Relaxed surfaces of YIrO4 (P21/c)

Miller indices refer to the conventional cell with roughly a = 7.6 Å, b = 5.4 Å, c = 7.4 Å, beta = 99.1°. A slab's termination, or an adsorbate's site, needn't be the most stable one. Unless it was free, the lattice is the bulk crystal's, which may come from another functional.

A (100) slab (8 Ir, 32 O and 8 Y atoms), relaxed in r2SCAN+rVV10:
48
Lattice="5.3248 0 0 0 7.3116 0 0 0 28.4402" pbc="T T F"
O 2.731 1.097 7.688
O 5.255 4.759 7.688
O 0.083 0.665 8.212
Y 1.206 2.662 8.187
O 2.579 4.321 8.212
Y 1.459 6.32 8.186
Ir 3.855 1.053 9.281
O 4.644 2.838 9.302
Ir 4.132 4.71 9.281
O 3.343 6.494 9.309
O 2.111 1.732 10.09
O 0.552 5.389 10.089
O 4.779 0.776 10.967
O 3.208 4.43 10.967
Ir 1.2 1.435 11.748
Ir 1.463 5.091 11.748
O 0.659 3.301 11.766
O 2.003 6.957 11.768
O 2.704 1.84 12.871
O 5.283 5.496 12.87
Y 4.14 3.468 13.079
Y 3.847 7.124 13.079
O 0.115 1.36 13.406
O 2.547 5.014 13.406
O 2.777 0.006 15.034
O 5.21 3.663 15.034
Y 1.185 1.554 15.361
Y 1.478 5.21 15.361
O 2.62 3.182 15.57
O 0.042 6.837 15.569
O 4.666 1.72 16.672
Ir 4.125 3.587 16.692
O 3.321 5.376 16.674
Ir 3.862 7.242 16.692
O 2.117 0.589 17.473
O 0.546 4.247 17.473
O 3.214 3.289 18.351
O 4.773 6.945 18.351
O 0.681 2.183 19.132
O 1.981 5.839 19.138
Ir 1.193 0.313 19.159
Ir 1.469 3.967 19.159
O 2.746 0.701 20.228
O 5.241 4.356 20.228
Y 4.121 2.358 20.254
Y 3.868 6.015 20.254
O 0.069 0.268 20.752
O 2.592 3.919 20.752

A (210) slab (16 Ir, 64 O and 16 Y atoms), relaxed in r2SCAN+rVV10:
96
Lattice="7.3116 0 0 -1.1451 12.9658 0 0 0 27.3087" pbc="T T F"
O -0.477 11.274 7.684
O 1.733 1.643 8.038
O 3.662 4.772 8.238
O 5.217 1.637 8.347
O 5.363 7.09 8.5
Y 7.181 0.554 8.633
O -0.354 4.906 8.641
O 0.415 8.63 8.609
O 2.065 10.894 8.749
Y 1.653 3.712 8.94
Ir -0.084 6.803 8.865
Y 3.423 0.539 8.979
O 1.766 6.249 9.015
Ir 3.648 6.58 9.013
O 4.297 12.043 9.102
Ir 0.182 10.429 9.152
Y 5.26 3.577 9.304
Ir 3.781 10.304 9.45
O 3.282 8.444 9.605
O 5.705 9.854 9.778
O 0.062 2.392 9.908
O 0.155 12.306 9.907
O 3.214 2.773 10.138
O 4.278 5.529 10.548
O -0.432 6.964 10.737
O 0.703 9.965 11.011
O 3.694 0.393 11.193
O 3.887 10.315 11.39
O 5.4 2.894 11.497
O 0.632 4.293 11.459
O 6.842 0.576 11.841
Ir -0.04 2.449 11.844
O 2.152 6.514 11.933
Y 5.994 9.049 11.858
Ir 3.596 2.264 11.971
Y 2.282 8.81 12.084
Y 0.396 12.401 12.118
O 1.744 1.749 12.255
Ir 0.319 6.007 12.273
Ir 3.952 5.832 12.38
O 4.334 7.733 12.372
Y 4.05 12.296 12.489
O 3.294 3.965 12.785
O 5.837 5.42 12.767
O 6.161 10.972 12.943
O 0.238 7.9 13.019
O 2.007 11.404 13.236
O 4.238 1.264 13.583
O 6.947 2.65 13.732
O 0.722 5.475 14.078
O 2.491 8.979 14.296
O 3.88 5.907 14.371
O 4.204 11.46 14.547
O -0.565 12.914 14.53
Y 5.99 4.584 14.826
O 5.706 9.147 14.942
Ir 6.089 11.047 14.934
Ir 2.41 10.872 15.042
O 2.13 2.165 15.06
Y 2.334 4.478 15.197
Y 0.447 8.07 15.231
Ir 0.278 1.65 15.343
O 0.577 10.365 15.382
Ir 3.914 1.465 15.471
O 4.344 3.338 15.474
Y 4.047 7.831 15.457
O 5.786 1.02 15.818
O 6.154 6.565 15.924
O 2.097 12.586 15.855
O 0.18 3.521 16.121
O 2.025 6.914 16.304
O 3.162 9.916 16.578
O 5.762 11.35 16.767
O 0.66 1.14 17.177
O 3.813 1.522 17.407
O 2.574 4.574 17.407
O 4.336 7.025 17.537
O -0.553 8.436 17.71
Ir 6.259 6.575 17.865
Y 5.926 0.336 18.011
O 5.743 4.837 18.213
Ir 2.547 6.451 18.163
Y 0.451 3.375 18.336
Ir 6.393 10.3 18.302
O 0.963 10.63 18.3
Y 2.221 0.201 18.374
Ir 2.813 10.076 18.45
O 0.664 5.986 18.566
Y 4.005 3.36 18.681
O 2.315 8.249 18.706
O 3.083 11.973 18.674
O 4.678 9.789 18.815
O 5.969 2.276 18.968
O -0.933 12.108 19.076
O 2.141 2.271 19.277
O 3.206 5.605 19.631

A (110) slab (12 Ir, 48 O and 12 Y atoms), relaxed in r2SCAN+rVV10:
72
Lattice="7.3116 0 0 -1.1451 9.1133 0 0 0 28.6486" pbc="T T F"
O 5.237 8.825 8.01
O -0.397 6.553 8.093
O 3.621 6.607 8.241
Ir -0.389 8.314 8.567
Ir 3.392 8.493 8.619
O 4.093 1.127 8.714
O 1.528 7.958 8.83
Y 1.678 5.646 9.122
O 1.668 3.491 9.252
O 5.173 3.816 9.578
Y 5.224 5.914 9.701
O 0.881 0.4 9.941
Y 3.453 2.691 10.334
O 4.251 8.165 10.342
Y -0.21 3.031 10.4
O 0.041 5.244 10.577
O 3.143 5.635 10.724
O 3.297 0.532 11.36
O 5.521 1.748 11.354
O 0.602 7.444 11.682
Ir 1.454 0.19 11.801
O 1.328 2.151 11.785
Ir 5.101 0.005 11.967
O 5.371 6.089 11.967
O 3.641 3.647 12.451
Ir -0.074 5.827 12.476
O 5.833 8.872 12.471
Ir 3.572 5.629 12.595
O -0.482 3.962 12.844
O 3.293 7.498 12.935
O 1.713 5.298 13.071
O 1.842 0.244 13.659
Y 1.555 3.143 13.733
O 5.024 0.711 13.817
Y 5.202 2.921 13.903
O -0.389 6.57 14.218
O 4.264 5.22 14.435
Y 5.985 8.869 14.75
O -0.003 1.965 14.836
Y 2.321 8.648 14.921
O 3.179 2.429 14.993
O 2.163 6.492 15.582
O 0.583 4.292 15.718
O 4.358 7.828 15.81
Ir 0.304 6.162 16.058
O 5.354 2.918 16.182
Ir 3.949 5.963 16.177
O 0.234 8.143 16.203
Ir -0.08 2.672 16.686
O 5.816 5.701 16.686
O 3.692 0.525 16.869
Ir 3.567 2.486 16.851
O 3.273 4.346 16.969
O 6.811 0.93 17.3
O 1.723 2.145 17.294
O 0.732 6.155 17.93
O 3.834 6.545 18.077
O -0.376 3.625 18.311
Y 4.086 8.759 18.254
Y 0.423 9.099 18.319
O 4.139 2.277 18.712
Y 5.963 5.876 18.952
O 6.014 7.974 19.075
O 2.208 8.299 19.402
Y 2.197 6.144 19.531
O 2.347 3.832 19.823
O 0.928 1.55 19.94
Ir 0.483 3.298 20.034
Ir 4.264 3.476 20.086
O 0.254 5.184 20.413
O 5.949 2.965 20.643
O 4.272 5.237 20.561

A (10-2) slab (12 Ir, 48 O and 12 Y atoms), relaxed in r2SCAN+rVV10:
72
Lattice="5.3248 0 0 0 15.6207 0 0 0 25.3099" pbc="T T F"
O 4.809 4.049 6.902
O 3.175 11.866 6.898
Ir 4.33 5.252 7.987
Ir 3.655 13.065 7.987
O 3.07 6.684 8.058
O 0.152 6.758 8.051
O 4.917 14.497 8.058
O 2.509 14.573 8.052
Y 3.757 0.699 8.86
Y 4.231 8.505 8.859
O 1.761 1.809 8.962
O 0.902 9.617 8.961
O 3.167 4.49 9.294
O 4.819 12.301 9.292
Y 1.535 6.07 9.7
Y 1.127 13.881 9.7
O 4.764 2.45 10.214
O 3.223 10.26 10.214
O 5.302 0.019 10.274
O 2.686 7.828 10.274
O 2.634 0.147 10.709
Ir 1.171 1.511 10.688
O 0.029 7.956 10.708
Ir 1.492 9.32 10.686
O 0.084 5.025 10.995
O 2.582 12.837 10.994
Ir 3.846 3.903 11.088
Ir 4.142 11.714 11.085
O 2.169 2.992 11.48
O 0.494 10.803 11.477
O 2.821 5.525 11.74
O 5.168 13.335 11.738
Y 3.84 7.446 12.302
Y 4.148 15.255 12.301
O 0.704 0.958 12.503
O 1.959 8.767 12.502
O 4.621 3.328 12.808
O 3.366 11.137 12.807
Y 1.177 4.65 13.008
Y 1.486 12.46 13.009
O 0.159 6.57 13.57
O 2.506 14.38 13.572
O 3.157 1.292 13.833
O 4.831 9.103 13.83
Ir 1.48 0.382 14.225
Ir 1.183 8.192 14.222
O 2.747 7.07 14.315
O 5.244 14.879 14.316
Ir 4.154 2.775 14.624
O 2.691 4.139 14.602
Ir 3.834 10.585 14.622
O 5.297 11.948 14.601
O 0.023 4.267 15.036
O 2.64 12.076 15.036
O 0.561 1.835 15.096
O 2.102 9.645 15.096
Y 4.197 6.025 15.61
Y 3.789 13.834 15.61
O 0.505 7.606 16.016
O 2.157 15.414 16.018
O 3.564 2.478 16.349
O 4.423 10.286 16.348
Y 1.094 11.397 16.45
Y 1.569 3.59 16.451
O 2.814 5.337 17.259
O 0.407 5.411 17.252
Ir 1.667 6.844 17.323
O 5.172 13.143 17.258
O 2.254 13.218 17.252
Ir 0.993 14.65 17.323
O 0.513 0.229 18.412
O 2.147 8.046 18.408

A (100) slab (12 Ir, 48 O and 12 Y atoms), relaxed in r2SCAN+rVV10 with the first 28 atoms held:
72
Lattice="5.3248 0 0 0 7.3116 0 0 0 35.836" pbc="T T F"
O 0.128 1.353 13.394
O 2.535 5.009 13.394
O 2.79 0.013 15.046
O 5.197 3.669 15.046
Y 1.176 1.552 15.346
Y 1.486 5.208 15.346
O 2.607 3.176 15.596
O 0.055 6.832 15.596
O 4.676 1.722 16.687
Ir 4.11 3.582 16.72
O 3.311 5.378 16.687
Ir 3.878 7.238 16.72
O 2.137 0.592 17.467
O 0.526 4.247 17.467
O 3.188 3.285 18.369
O 4.799 6.941 18.369
Ir 1.215 0.294 19.116
O 0.649 2.154 19.149
Ir 1.447 3.95 19.116
O 2.013 5.81 19.149
O 2.717 0.7 20.24
O 5.27 4.356 20.24
Y 4.149 2.325 20.49
Y 3.839 5.98 20.49
O 0.128 0.208 20.79
O 2.535 3.864 20.79
O 5.197 2.524 22.442
O 2.79 6.179 22.442
O 2.734 1.103 7.679
O 5.256 4.752 7.68
O 0.085 0.664 8.204
Y 1.203 2.663 8.175
O 2.579 4.32 8.202
Y 1.457 6.316 8.176
Ir 3.857 1.053 9.273
O 4.645 2.838 9.299
Ir 4.13 4.708 9.272
O 3.343 6.494 9.294
O 2.112 1.735 10.079
O 0.549 5.389 10.079
O 4.782 0.774 10.957
O 3.203 4.431 10.957
Ir 1.204 1.435 11.736
Ir 1.458 5.091 11.736
O 0.656 3.301 11.759
O 2.006 6.957 11.757
O 2.71 1.843 12.86
O 5.277 5.499 12.86
Y 4.145 3.471 13.082
Y 3.842 7.127 13.082
Y 1.179 0.406 22.754
Y 1.483 4.062 22.754
O 2.615 2.033 22.976
O 0.048 5.689 22.976
O 4.669 0.576 24.079
Ir 4.121 2.441 24.1
O 3.319 4.231 24.077
Ir 3.866 6.097 24.1
O 0.54 3.101 24.879
O 2.12 6.759 24.879
O 3.212 2.144 25.757
O 4.775 5.798 25.757
O 0.68 1.038 26.542
O 1.982 4.694 26.537
Ir 1.468 2.824 26.564
Ir 1.194 6.479 26.563
O 5.241 3.213 27.634
O 2.747 6.868 27.633
Y 4.119 1.216 27.66
Y 3.865 4.869 27.661
O 2.594 2.781 28.156
O 0.072 6.429 28.157
